Relaxed structures: Pm-3m CsCl(110) on P4mm PbTiO3(100)

2 cells of CsCl(110) on 3 of PbTiO3(100), with [001] along [001]; the film is strained by +1.0% and +1.0% in the plane and −0.7% along its normal. The learned potential PET-MAD placed the film on the substrate, for up to three pairs of terminations. DFT then relaxed up to 6 Å on each side of the interface, with the rest of the substrate held and the rest of the film rigid, and the same atoms of each slab alone.

The interface (14 Cl, 14 Cs, 45 O, 15 Pb and 15 Ti atoms), relaxed in r2SCAN+rVV10:
103
Lattice="0 4.1329 0 -11.686 0 0 0 0 51.2" pbc="T T F"
O -9.741 2.581 6.895
O -5.845 2.581 6.895
O -1.95 2.581 6.895
Pb -11.676 3.959 6.907
Pb -7.781 3.959 6.907
Pb -3.886 3.959 6.907
Ti -9.734 2.214 8.743
Ti -5.839 2.214 8.743
Ti -1.944 2.214 8.743
O -9.745 0.439 8.756
O -5.849 0.439 8.756
O -1.954 0.439 8.756
O -7.793 2.579 8.775
O -3.898 2.579 8.775
O -0.002 2.579 8.775
O -9.742 2.558 10.747
O -5.847 2.558 10.747
O -1.951 2.558 10.747
Pb -11.678 4.118 10.771
Pb -7.783 4.118 10.771
Pb -3.887 4.118 10.771
O -9.738 0.443 12.681
O -5.843 0.443 12.681
O -1.948 0.443 12.681
Ti -9.738 2.231 12.681
Ti -5.843 2.231 12.681
Ti -1.948 2.231 12.681
O -7.791 2.542 12.681
O -3.895 2.542 12.681
O 0 2.542 12.681
Pb -7.791 0.016 14.628
Pb -3.895 0.016 14.628
Pb 0 0.016 14.628
O -9.738 2.542 14.628
O -5.843 2.542 14.628
O -1.948 2.542 14.628
O -9.738 0.443 16.576
O -5.843 0.443 16.576
O -1.948 0.443 16.576
Ti -9.738 2.231 16.576
Ti -5.843 2.231 16.576
Ti -1.948 2.231 16.576
O -7.791 2.542 16.576
O -3.895 2.542 16.576
O 0 2.542 16.576
Pb -7.791 0.016 18.524
Pb -3.895 0.016 18.524
Pb 0 0.016 18.524
O -9.738 2.542 18.524
O -5.843 2.542 18.524
O -1.948 2.542 18.524
O -9.749 0.447 20.418
Ti -9.723 2.214 20.4
O -0.024 2.549 20.447
O -5.82 0.466 20.483
O -1.943 0.463 20.507
Ti -5.816 2.233 20.475
Ti -1.953 2.234 20.467
O -7.779 2.532 20.479
O -3.88 2.557 20.475
O -9.83 2.53 22.313
Pb -7.71 0.097 22.516
Pb -0.056 0.06 22.463
O -5.772 2.532 22.471
O -1.933 2.521 22.521
Pb -3.874 0.025 22.64
Ti -9.72 2.235 24.073
O -9.707 0.453 24.236
O -7.837 2.51 24.181
O -5.856 0.474 24.354
O -1.922 0.482 24.434
Ti -5.869 2.234 24.355
Ti -1.866 2.232 24.407
O -11.605 2.522 24.442
O -3.909 2.511 24.561
Cl -6.697 2.398 26.894
Cs -4.071 0.319 26.987
Cs -10.4 0.255 27.058
Cl -1.456 2.39 27.058
Cs -7.066 0.315 29.788
Cl -10.066 2.355 29.833
Cs -1.367 0.313 29.966
Cl -4.192 2.381 29.971
Cs -10.057 0.308 32.761
Cs -4.214 0.308 32.761
Cl -7.135 2.375 32.761
Cl -1.292 2.375 32.761
Cs -7.135 0.308 35.634
Cs -1.292 0.308 35.634
Cl -10.057 2.375 35.634
Cl -4.214 2.375 35.634
Cs -10.057 0.308 38.508
Cs -4.214 0.308 38.508
Cl -7.135 2.375 38.508
Cl -1.292 2.375 38.508
Cs -7.127 0.313 41.401
Cs -1.284 0.313 41.401
Cl -10.057 2.374 41.419
Cl -4.214 2.374 41.419
Cl -7.145 2.374 44.249
Cl -1.302 2.374 44.249
Cs -10.06 0.309 44.268
Cs -4.217 0.309 44.268

The strained slab of Pm-3m CsCl(110) alone (14 Cl and 14 Cs atoms), relaxed in r2SCAN+rVV10:
28
Lattice="0 4.1329 0 -11.686 0 0 0 0 30.72" pbc="T T F"
Cs -10.06 0.316 6.721
Cs -4.214 0.314 6.721
Cl -7.15 2.377 6.731
Cl -1.301 2.374 6.739
Cs -7.134 0.309 9.586
Cs -1.293 0.311 9.591
Cl -10.062 2.38 9.577
Cl -4.213 2.379 9.574
Cs -10.05 0.31 12.492
Cs -4.207 0.31 12.492
Cl -7.129 2.377 12.492
Cl -1.286 2.377 12.492
Cs -7.129 0.31 15.366
Cs -1.286 0.31 15.366
Cl -10.05 2.377 15.366
Cl -4.207 2.377 15.366
Cs -10.05 0.31 18.239
Cs -4.207 0.31 18.239
Cl -7.129 2.377 18.239
Cl -1.286 2.377 18.239
Cs -7.12 0.314 21.132
Cs -1.277 0.314 21.132
Cl -10.05 2.375 21.15
Cl -4.207 2.375 21.15
Cs -10.053 0.311 23.999
Cs -4.21 0.311 23.999
Cl -7.139 2.376 23.98
Cl -1.296 2.376 23.98

The interface (14 Cl, 14 Cs, 45 O, 15 Pb and 15 Ti atoms), relaxed in r2SCAN+rVV10:
103
Lattice="0 4.1329 0 -11.686 0 0 0 0 51.2" pbc="T T F"
O -11.683 2.51 6.685
O -7.788 2.51 6.685
O -3.892 2.51 6.685
O -9.738 0.468 6.795
O -5.842 0.468 6.795
O -1.947 0.468 6.795
Ti -9.741 2.236 6.873
Ti -5.845 2.236 6.873
Ti -1.95 2.236 6.873
Pb -7.791 0.076 8.538
Pb -3.896 0.076 8.538
Pb 0 0.076 8.538
O -9.738 2.512 8.683
O -5.843 2.512 8.683
O -1.948 2.512 8.683
O -9.74 0.462 10.649
O -5.844 0.462 10.649
O -1.949 0.462 10.649
O -7.79 2.549 10.646
O -3.894 2.549 10.646
O 0.001 2.549 10.646
Ti -9.745 2.227 10.669
Ti -5.849 2.227 10.669
Ti -1.954 2.227 10.669
Pb -7.791 0.016 12.582
Pb -3.895 0.016 12.582
Pb 0 0.016 12.582
O -9.738 2.542 12.582
O -5.843 2.542 12.582
O -1.948 2.542 12.582
O -9.738 0.443 14.53
O -5.843 0.443 14.53
O -1.948 0.443 14.53
Ti -9.738 2.231 14.53
Ti -5.843 2.231 14.53
Ti -1.948 2.231 14.53
O -7.791 2.542 14.53
O -3.895 2.542 14.53
O 0 2.542 14.53
Pb -7.791 0.016 16.477
Pb -3.895 0.016 16.477
Pb 0 0.016 16.477
O -9.738 2.542 16.477
O -5.843 2.542 16.477
O -1.948 2.542 16.477
O -9.738 0.443 18.425
O -5.843 0.443 18.425
O -1.948 0.443 18.425
Ti -9.738 2.231 18.425
Ti -5.843 2.231 18.425
Ti -1.948 2.231 18.425
O -7.791 2.542 18.425
O -3.895 2.542 18.425
O 0 2.542 18.425
Pb -7.837 4.133 20.316
Pb -3.842 4.131 20.326
O -5.841 2.55 20.353
O -9.737 2.557 20.364
O -1.949 2.558 20.365
Pb -0.009 4.115 20.365
Ti -5.84 2.214 22.291
O -11.683 2.555 22.339
O -7.785 2.571 22.309
O -3.9 2.57 22.321
O -9.704 0.442 22.36
O -5.843 0.418 22.354
O -1.97 0.446 22.361
Ti -9.748 2.226 22.394
Ti -1.942 2.228 22.413
Pb -7.697 4.026 24.11
O -9.711 2.578 24.249
O -5.85 2.559 24.161
Pb -4.026 4.019 24.15
O -1.96 2.579 24.263
Pb -11.674 4.003 24.273
Cs -8.686 2.001 27.241
Cs -2.768 1.986 27.247
Cl -5.718 4.101 27.235
Cl -11.572 4.006 27.351
Cs -5.719 2.002 30.074
Cl -8.652 4.056 30.097
Cl -2.791 4.051 30.106
Cs -11.566 1.97 30.159
Cs -8.638 1.987 32.986
Cs -2.795 1.987 32.986
Cl -11.559 4.054 32.986
Cl -5.716 4.054 32.986
Cs -11.559 1.987 35.859
Cs -5.716 1.987 35.859
Cl -8.638 4.054 35.859
Cl -2.795 4.054 35.859
Cs -8.638 1.987 38.733
Cs -2.795 1.987 38.733
Cl -11.559 4.054 38.733
Cl -5.716 4.054 38.733
Cs -11.551 1.992 41.626
Cs -5.708 1.992 41.626
Cl -8.638 4.053 41.644
Cl -2.795 4.053 41.644
Cs -8.641 1.988 44.493
Cs -2.798 1.988 44.493
Cl -11.569 4.053 44.473
Cl -5.726 4.053 44.473
